Relaxed structures: amorphous Ge38Ga19Se43

A learned potential made each cell by melting and quenching, and DFT then relaxed it at 0 K.

A cell of the glass, with its volume free (Ga18Ge37Se42), relaxed in r2SCAN+rVV10:
97
Lattice="13.3669 0 0 0 13.3669 0 0 0 13.3669" pbc="T T T"
Ge 3.163 3.516 0.008
Ge 11.497 7.024 0.252
Ge 5.256 8.881 0.261
Se 7.703 10.273 0.428
Ge 12.421 12.502 0.458
Ge 9.837 3.579 0.572
Se 5.292 4.9 0.583
Ge 2.892 8.322 0.914
Se 4.7 12.649 0.898
Se 9.341 5.906 1.132
Ge 7.705 2.584 1.289
Se 1.781 10.373 1.513
Ga 12.019 3.499 1.717
Se 13.078 5.673 1.72
Se 11.198 8.994 1.667
Ge 8.271 0.26 1.865
Ge 0.633 2.047 1.936
Se 2.508 3.484 2.472
Se 6.28 8.201 2.637
Ga 4.889 6.18 2.681
Se 2.708 7.016 2.882
Se 12.28 12.235 2.963
Ga 9.902 12.76 3.531
Se 6.45 0.367 3.57
Ge 7.762 3.634 3.572
Ge 9.435 5.546 3.696
Ga 2.744 10.449 3.693
Ga 0.579 0.543 3.79
Se 8.808 10.557 3.837
Se 10.841 3.356 3.915
Ge 4.014 2.423 4.124
Ge 5.069 9.702 4.163
Se 2.742 12.857 4.234
Se 5.488 4.52 4.339
Ga 6.617 11.537 4.508
Se 1.131 9.108 5.01
Se 0.878 5.511 5.172
Ge 7.738 1.832 5.441
Ga 12.491 3.995 5.456
Se 7.68 7.287 5.624
Se 11.407 8.111 5.742
Ga 9.243 9.154 5.741
Se 10.003 0.448 5.766
Ge 12.579 10.452 5.853
Se 0.195 1.755 5.951
Ge 2.463 2.928 6.248
Ge 5.676 8.544 6.261
Se 4.06 6.872 6.616
Ge 1.794 12.528 6.785
Se 6.343 12.362 6.863
Ga 2.428 8.582 6.973
Ge 8.484 3.652 7.244
Ga 8.705 12.561 7.377
Se 6.053 3.299 7.526
Ge 1.066 4.952 7.567
Se 3.311 1.003 7.671
Se 11.858 4.68 7.796
Ga 8.511 6.097 7.754
Se 3.32 10.662 7.794
Se 9.052 10.174 7.929
Ge 10.899 7.018 8.004
Ga 6.483 10.148 7.957
Se 12.753 10.456 8.401
Se 1.343 7.219 8.707
Se 6.612 6.767 9.164
Ge 1.294 11.858 9.223
Ge 12.665 8.292 9.523
Se 8.554 0.253 9.639
Ge 8.906 2.797 9.622
Ga 5.718 4.381 9.581
Se 12.422 0.337 9.74
Ga 2.708 1.881 9.911
Se 3.405 4.172 10.322
Se 6.273 10.712 10.326
Ge 3.833 7.182 10.662
Se 9.96 6.076 10.84
Ga 10.474 12.858 10.944
Se 4.319 0.438 11.066
Ge 0.487 1.697 11.095
Se 10.402 10.404 11.105
Se 7.175 3.357 11.228
Se 12.914 3.987 11.266
Ge 7.778 7.035 11.302
Ge 4.335 9.531 11.294
Ge 2.118 10.676 11.298
Ge 10.336 3.741 11.503
Ga 8.129 9.512 11.56
Ge 0.328 8.983 11.828
Ge 1.903 7.2 12.318
Ge 5.567 6.768 12.46
Ge 2.875 12.589 12.691
Ga 1.062 5.053 13.108
Ga 11.938 10.161 13.134
Ge 7.261 12.593 13.149
Se 10.45 0.424 13.16
Ge 5.155 1.648 13.197
Ge 0.956 0.677 13.321

A cell of the glass, with its volume free (Ga20Ge39Se44), relaxed in r2SCAN+rVV10:
103
Lattice="13.7 0 0 0 13.7 0 0 0 13.7" pbc="T T T"
Se 9.259 13.673 0.039
Se 12.877 1.312 0.284
Se 13.143 5.062 0.396
Ga 9.55 11.275 0.441
Ge 5.908 5.557 0.457
Ga 0.585 7.175 0.825
Se 3.004 10.539 1.027
Se 2.886 0.642 1.247
Ga 4.083 8.46 1.335
Ga 2.73 3.134 1.442
Ge 7.018 2.408 1.503
Ge 9.067 3.812 1.512
Ga 0.603 0.277 1.859
Ge 5.008 3.715 1.888
Se 12.663 8.462 1.949
Se 13.557 11.686 1.973
Ge 9.448 6.243 2.252
Se 2.579 6.819 2.353
Ge 6.995 6.538 2.476
Se 6.106 8.764 2.608
Ge 12.589 4.477 2.744
Se 9.78 10.629 2.705
Se 6.192 12.489 2.665
Ge 1.723 10.481 3.036
Ge 7.586 0.703 3.13
Ge 10.569 2.904 3.193
Ga 4.172 13.629 3.245
Ge 10.073 0.363 3.353
Ge 1.168 3.62 3.352
Ge 12.03 6.8 3.574
Ge 11.598 11.916 3.744
Ge 5.663 4.97 3.863
Se 0.118 1.461 3.977
Ge 1.982 8.259 4.314
Ge 4.852 10.233 4.519
Se 2.775 12.099 4.582
Se 9.585 4.442 4.847
Se 4.336 1.654 4.897
Se 8.605 8.673 5.117
Ge 6.693 1.511 5.201
Ge 0.254 6.808 5.269
Ge 7.306 3.909 5.357
Ga 10.906 8.126 5.379
Se 1.643 4.719 5.472
Ga 4.045 5.659 5.583
Ge 0.638 13.536 5.78
Ge 3.978 8.127 5.878
Se 12.607 9.86 5.881
Se 9.799 13.226 5.853
Ge 6.204 11.084 6.462
Ge 7.438 13.312 6.573
Ge 11.926 0.593 6.718
Ge 7.83 9.362 7.211
Se 11.541 3.031 7.251
Se 11.182 6.627 7.258
Se 1.616 1.477 7.623
Se 4.438 4.426 7.735
Ga 6.932 4.653 7.684
Ge 0.034 7.451 7.749
Ga 11.85 10.648 8.043
Se 2.287 11.319 7.967
Se 2.944 8.083 8.153
Ga 4.768 11.526 8.38
Se 7.268 7.049 8.522
Ga 13.626 3.019 8.558
Ge 9.439 10.644 8.661
Se 5.017 0.24 8.839
Ge 7.514 0.419 8.848
Se 12.377 12.954 8.791
Ga 9.625 7.02 8.989
Ga 1.148 13.211 8.985
Se 0.66 5.234 9.125
Ge 7.908 2.856 9.229
Ga 3.069 5.879 9.224
Ga 10.376 3.2 9.512
Se 13.272 9.751 9.821
Se 5.161 10.09 10.305
Ge 2.335 10.281 10.32
Ge 8.629 12.425 10.251
Se 10.793 5.469 10.4
Se 12.479 2.158 10.507
Se 9.711 8.988 10.457
Ga 4.1 0.445 11.092
Se 1.967 12.904 11.245
Se 4.285 2.822 11.292
Ge 6.743 2.699 11.384
Ga 6.714 11.548 11.469
Ge 10.643 13.378 11.586
Ge 11.984 8.95 11.775
Se 6.955 5.07 11.946
Ge 2.689 5.978 11.85
Ge 0.653 1.861 12.127
Ge 7.694 8.199 12.082
Se 1.171 7.798 12.284
Ga 9.412 5.256 12.353
Se 11.522 11.251 12.732
Se 5.373 13.077 12.827
Se 4.668 7.305 12.971
Se 10.106 3.19 13.125
Ge 1.569 4.023 13.135
Ga 7.113 1.081 13.195
Se 7.435 10.247 13.422
Se 9.59 7.309 13.56

A cell of the glass, with its volume free (Ga18Ge37Se42), relaxed in r2SCAN+rVV10:
97
Lattice="13.4822 0 0 0 13.4822 0 0 0 13.4822" pbc="T T T"
Se 11.02 3.705 0.115
Ga 1.394 13.117 0.133
Ge 5.736 9.098 0.641
Ge 4.741 3.374 0.658
Ga 4.96 13.254 0.76
Ge 6.677 4.791 1.31
Ge 7.567 10.752 1.39
Ge 12.497 2.37 1.492
Ga 8.758 1.041 1.572
Ge 10.28 5.756 1.649
Se 3.173 9.811 1.55
Se 0.971 3.9 1.749
Ge 13.274 8.289 1.81
Se 11.624 10.163 1.836
Se 2.935 0.035 2.111
Ga 3.044 2.49 2.186
Se 6.81 12.903 2.315
Ge 7.801 3.001 2.651
Ga 6.228 8.061 2.826
Se 12.185 6.48 2.917
Ga 9.279 10.052 3.016
Se 10.516 0.052 3.101
Se 5.236 5.823 3.184
Se 8.622 7.678 3.315
Ge 1.311 9.696 3.329
Se 9.735 4.233 3.48
Ge 11.902 2.046 3.932
Se 0.322 0.48 4.369
Se 2.085 7.463 4.439
Se 5.344 9.611 4.593
Se 3.238 3.194 4.661
Ga 7.597 1.685 4.765
Ge 6.431 5.15 5.237
Ge 9.36 0.034 5.289
Se 9.29 11.004 5.312
Ge 8.913 6.14 5.358
Ge 5.546 2.766 5.555
Se 13.099 4.506 5.608
Ga 1.877 1.491 5.805
Ga 3.886 8.2 5.885
Se 0.11 10.876 6.015
Ga 0.454 6.678 6.117
Se 3.548 13.138 6.103
Ge 11.029 1.665 6.449
Ge 7.03 10.388 6.446
Se 8.819 3.112 6.612
Se 11.854 7.856 6.638
Se 4.875 6.197 6.891
Se 8.255 8.292 7.018
Ga 2.06 11.579 7.17
Se 11.784 13.167 7.842
Ga 13.465 4.17 7.915
Se 3.324 9.566 7.854
Ge 12.867 9.645 7.877
Se 5.361 2.35 8.041
Se 8.022 13.002 7.968
Se 1.496 2.279 8.136
Ge 10.338 6.354 8.235
Se 1.59 6.323 8.259
Ga 6.639 7.157 8.321
Ga 7.797 1.908 8.414
Ge 4.89 13.357 8.38
Ge 1.345 8.628 9.067
Ga 0.119 0.481 9.233
Se 11.692 4.481 9.476
Se 1.764 12.22 9.457
Ge 9.901 12.461 9.479
Ge 11.18 10.239 9.566
Se 7.429 5.489 9.831
Se 5.698 8.645 9.992
Ge 10.225 8.049 10.109
Se 3.83 4.559 10.291
Se 8.435 2.446 10.612
Ga 5.39 6.323 10.919
Ga 8.002 8.835 10.871
Ge 10.197 0.921 10.986
Se 7.901 11.328 11.003
Ge 4.128 0.548 11.093
Ge 12.607 1.393 11.211
Se 12.637 10.765 11.541
Ge 1.175 9.13 11.612
Ga 12.696 3.752 11.689
Se 2.132 1.417 12.108
Ge 11.132 7.307 12.308
Se 4.553 11.756 12.282
Ge 3.371 4.704 12.585
Se 5.806 1.594 12.876
Ge 0.985 4.926 12.941
Ge 8.967 5.888 12.969
Se 4.274 6.914 12.976
Ge 0.076 7.314 12.974
Ge 10.85 9.656 13.033
Ge 2.362 10.894 13.061
Ge 9.108 11.368 13.061
Se 7.968 8.14 13.215
Ge 10.068 0.102 13.252
Ge 12.555 0.376 13.479

A cell of the glass, with its volume free (Ga20Ge39Se44), relaxed in r2SCAN+rVV10:
103
Lattice="13.8313 0 0 0 13.8313 0 0 0 13.8313" pbc="T T T"
Ga 9.882 6.778 0.094
Se 11.695 5.3 0.554
Se 2.824 7.463 0.633
Ga 9.961 11.124 0.62
Ga 5.76 4.146 0.712
Ge 2.723 1.679 0.8
Se 7.793 12.234 0.94
Se 9.663 1.676 1.042
Se 1.445 3.796 0.981
Se 8.153 5.454 1.337
Ge 0.371 8.083 1.45
Se 10.215 8.819 1.457
Ge 1.167 13.774 1.549
Ga 10.124 3.887 1.731
Ge 2.675 11.876 1.706
Ge 6.537 10.253 1.787
Se 11.772 12.341 1.933
Ge 4.216 4.745 2.616
Ga 11.029 0.766 2.724
Ge 1.155 10.167 2.688
Se 4.111 2.183 2.801
Ge 8.163 8.701 2.916
Se 12.812 2.297 3.046
Ga 4.624 11.2 3.041
Ge 0.626 0.745 3.77
Ge 8.528 6.228 3.798
Ge 12.934 11.049 3.755
Se 10.461 4.267 4.141
Ge 6.256 4.97 4.143
Se 7.052 2.62 4.171
Se 12.208 7.324 4.35
Ge 2.997 9.853 4.338
Ga 2.315 2.309 4.49
Se 9.124 10.286 4.481
Se 6.002 12.645 4.523
Se 1.791 4.611 4.583
Se 2.971 7.503 4.743
Ga 11.349 9.519 4.821
Se 9.831 0.262 4.867
Ga 9.223 2.589 5.251
Ge 13.355 12.996 5.258
Ga 5.725 1.047 5.504
Se 6.357 8.862 5.777
Ge 13.479 7.045 6.329
Ge 11.711 0.571 6.517
Se 3.643 1.756 6.54
Ga 4.519 7.428 6.52
Se 5.913 5.377 6.607
Ge 2.337 10.602 6.562
Ga 6.169 11.336 6.623
Se 1.584 12.865 6.58
Ge 0.728 4.804 6.691
Ge 13.099 2.716 6.809
Se 12.019 10.309 7.114
Ge 0.37 9.221 7.185
Se 7.215 0.474 7.269
Se 9.17 3.289 7.638
Ga 4.344 3.83 7.574
Ga 7.698 8.94 7.794
Se 8.239 11.209 7.895
Se 9.344 7.123 8.009
Ge 11.843 6.487 8.191
Ge 4.254 11.007 8.162
Ge 11.494 3.941 8.316
Se 2.608 5.209 8.441
Se 10.908 13.454 8.663
Ge 4.313 8.594 8.754
Ge 0.262 1.815 8.929
Ga 1.647 13.609 9.072
Ga 10.713 9.357 9.205
Ge 5.994 0.604 9.268
Ga 9.464 1.457 9.299
Se 5.655 3.064 9.516
Ga 0.504 9.121 9.58
Ge 3.995 12.937 9.738
Se 6.463 8.302 9.871
Ga 1.683 3.479 10.058
Ge 8.051 6.194 10.137
Se 0.235 11.579 10.112
Se 12.446 7.659 10.255
Ge 12.39 0.84 10.529
Se 2.568 8.046 10.507
Se 10.992 3.031 10.576
Se 7.855 0.427 10.753
Ge 8.963 10.276 11.003
Ge 3.86 3.016 11.191
Se 0.544 5.038 11.607
Se 9.145 7.661 11.818
Se 1.118 1.132 12.093
Ge 4.723 12.756 12.12
Se 10.737 11.39 12.241
Se 4.586 5.069 12.321
Ge 6.916 11.362 12.501
Ge 0.482 11.818 12.547
Ge 2.481 9.174 12.75
Ge 4.491 1.335 12.898
Se 0.021 9.349 12.973
Ge 13.456 3.099 13.098
Ge 2.872 11.562 13.146
Ga 2.359 5.381 13.212
Se 5.903 9.327 13.479
Ge 13.151 13.804 13.613
Se 6.566 2.019 13.781

A cell of the glass, with its volume free (Ga18Ge37Se42), relaxed in r2SCAN+rVV10:
97
Lattice="13.5154 0 0 0 13.5154 0 0 0 13.5154" pbc="T T T"
Ge 3.63 9.799 0.181
Se 8.221 11.485 0.24
Se 4.248 12.62 0.32
Se 10.621 5.322 0.555
Ge 4.883 1.576 0.659
Se 6.648 4.11 0.686
Se 9.657 1.541 0.798
Se 6.454 7.965 0.804
Se 10.709 8.943 0.785
Ge 1.237 12.86 0.842
Ge 0.662 6.706 0.946
Ge 3.067 7.251 0.886
Ga 12.948 4.511 0.953
Se 12.31 12.506 1.184
Ga 11.668 1.146 2.092
Ga 10 7.111 2.271
Se 3.831 5.451 2.55
Ge 13.46 8.468 2.622
Se 13.203 2.887 2.741
Ge 7.562 6.892 2.713
Ge 3.56 10.229 2.663
Ge 7.952 12.015 2.762
Se 6.648 0.659 2.917
Ge 2.348 12.356 3.032
Ga 8.724 1.797 3.064
Ge 6.356 4.706 3.121
Ga 12.539 10.795 3.059
Ge 5.939 10.58 3.397
Se 3.191 0.891 3.888
Se 9.149 3.994 3.916
Se 11.862 7.008 3.938
Ge 2.04 8.799 3.987
Se 10.64 0.722 4.276
Se 10.56 10.744 4.347
Ge 6.785 8.477 4.395
Ge 3.174 6.729 4.501
Se 0.549 12.006 4.61
Ge 11.291 3.112 4.761
Ga 10.761 8.639 5.421
Se 1.421 5.411 5.595
Ga 4.478 0.042 5.701
Se 5.577 11.404 5.69
Ge 2.95 3.432 5.915
Ge 5.14 7.329 5.854
Ge 1.074 9.855 6.001
Ge 8.455 8.567 6.164
Ge 8.081 1.183 6.527
Se 6.225 5.202 6.568
Se 5.637 1.85 6.728
Se 1.103 2.068 7.067
Se 10.147 5.567 7.128
Ge 7.355 12.333 7.245
Ge 10.525 3.132 7.437
Ge 1.306 7.125 7.526
Se 12.13 8.79 7.514
Ge 7.958 6.662 7.602
Se 11.787 12.928 7.664
Ga 2.84 10.104 7.761
Ge 8.514 10.31 7.928
Se 3.4 12.644 7.859
Ge 4.123 4.427 8.005
Ge 4.822 8.394 8.085
Ga 12.901 3.437 8.18
Ga 10.89 10.768 8.331
Ga 11.405 6.846 8.82
Ga 2.467 1.129 8.898
Se 3.341 6.55 8.908
Ga 5.669 12.675 9.019
Ge 8.224 1.444 9.104
Se -0.001 5.644 9.14
Ge 6.84 7.567 9.597
Se 1.96 9.456 9.934
Ge 4.012 2.723 9.965
Se 9.839 3.204 9.963
Ge 11.309 13.32 9.961
Ge 5.989 1.352 10.126
Ge 12.128 2.173 10.337
Ge 7.915 9.742 10.321
Se 8.966 13.057 10.374
Se 1.013 0.004 10.534
Se 6.781 5.421 10.713
Se 10.028 7.326 10.676
Se 5.65 10.895 10.703
Se 11.718 11.049 10.822
Ga 0.676 11.081 10.964
Se 0.153 7.308 12.21
Se 3.208 2.801 12.314
Se 3.652 6.243 12.346
Se 6.735 1.166 12.442
Ga 1.438 1.175 12.61
Ga 11.372 7.284 12.616
Ga 6.247 12.255 12.622
Se 12.844 2.527 12.732
Ga 5.93 6.043 12.843
Ge 8.873 3.602 12.996
Ge 8.446 9.108 12.952
Se 1.166 10.627 13.373

A cell of the glass, with its volume free (Ga20Ge39Se44), relaxed in r2SCAN+rVV10:
103
Lattice="13.8599 0 0 0 13.8599 0 0 0 13.8599" pbc="T T T"
Se 5.456 0.661 0.006
Ge 13.708 6.811 0.133
Se 9.069 2.874 0.183
Se 7.989 6.835 0.277
Ge 11.236 13.743 0.291
Ge 10.401 7.543 0.424
Ge 5.751 10.312 0.707
Ge 6.808 12.658 0.766
Ge 11.49 2.397 0.852
Se 2.719 3.046 1.011
Ge 13.281 9.227 1.09
Ge 1.938 9.752 1.176
Se 4.297 6.526 1.591
Ga 7.575 8.945 1.561
Se 9.664 10.097 1.834
Ga 4.771 2.016 1.872
Se 12.205 12.387 2.031
Se 0.218 5.229 2.062
Ga 8.226 2.258 2.343
Se 6.373 3.801 2.424
Ga 2.641 4.993 2.471
Ge 3.994 10.255 2.464
Se 8.087 13.695 2.68
Se 10.412 6.441 2.821
Ge 4.841 8.14 3.404
Ga 12.739 6.545 3.581
Se 12.96 8.941 3.636
Se 0.487 1.411 3.706
Se 7.132 7.916 3.662
Ga 10.495 8.825 3.68
Ge 12.422 0.047 3.892
Ge 4.761 12.117 3.942
Se 3.931 1.216 3.99
Se 9.948 3.017 3.994
Ga 5.787 3.724 4.812
Se 3.412 4.667 4.787
Ge 10.185 0.675 4.953
Se 1.734 8.056 5.125
Ge 3.821 7.034 5.328
Ge 7.664 13.191 5.277
Ga 1.646 0.041 5.362
Ge 5.882 1.365 5.506
Se 6.348 10.8 5.465
Se 13.374 12.289 5.524
Se 2.899 11.651 5.572
Se 13.068 5.261 5.663
Se 7.183 5.561 5.828
Se 9.644 9.329 5.859
Ga 9.141 4.064 6.071
Ge 10.982 5.54 6.883
Ga 0.673 6.899 6.919
Se 11.39 1.298 7.069
Ge 4.751 11.364 7.183
Ga 10.794 7.932 7.36
Ge 2.281 1.013 7.509
Se 1.471 3.254 7.462
Ge 4.725 1.37 7.675
Ge 4.367 7.089 7.703
Ge 13.031 13.372 7.7
Se 8.32 2.589 7.756
Se 13.089 8.785 7.797
Ge 6.223 5.541 8.095
Se 7.954 12.725 8.144
Se 11.255 11.835 8.588
Ga 9.89 0.165 8.664
Ge 2.275 6.32 8.722
Ge 4.661 9.351 8.66
Ga 5.517 13.233 8.715
Se 7.102 9.3 8.799
Ge 5.209 3.428 8.941
Se 11.854 4.529 8.977
Ge 2.805 4.016 9.261
Ge 0.776 0.449 9.443
Ga 9.77 3.334 9.503
Se 1.432 11.946 9.686
Se 9.877 7.799 9.761
Ge 7.552 6.757 9.938
Ge 13.492 8.054 10.105
Ga 7.47 11.286 10.127
Ge 2.012 7.818 10.617
Se 10.206 1.332 10.723
Ge 11.701 6.383 10.665
Ge 3.436 9.994 10.789
Ga 11.437 11.556 10.951
Se 5.606 12.458 10.995
Ge 6.583 3.153 11.076
Se 8.552 4.655 11.058
Se 2.261 2.701 11.177
Se 12.797 9.686 11.787
Se 9.21 11.051 11.865
Ga 0.675 11.561 11.915
Se 12.652 13.259 12.128
Ga 6.519 7.175 12.213
Ga 7.968 1.314 12.286
Ge 5.034 9.092 12.503
Se 12.548 3.314 12.696
Ga 3.082 4.301 12.724
Se 5.535 4.711 12.653
Ge 1.873 6.425 12.653
Ge 11.659 5.537 13.097
Ge 8.865 13.067 13.281
Se 2.279 11.692 13.623
Ge 3.246 8.031 13.815
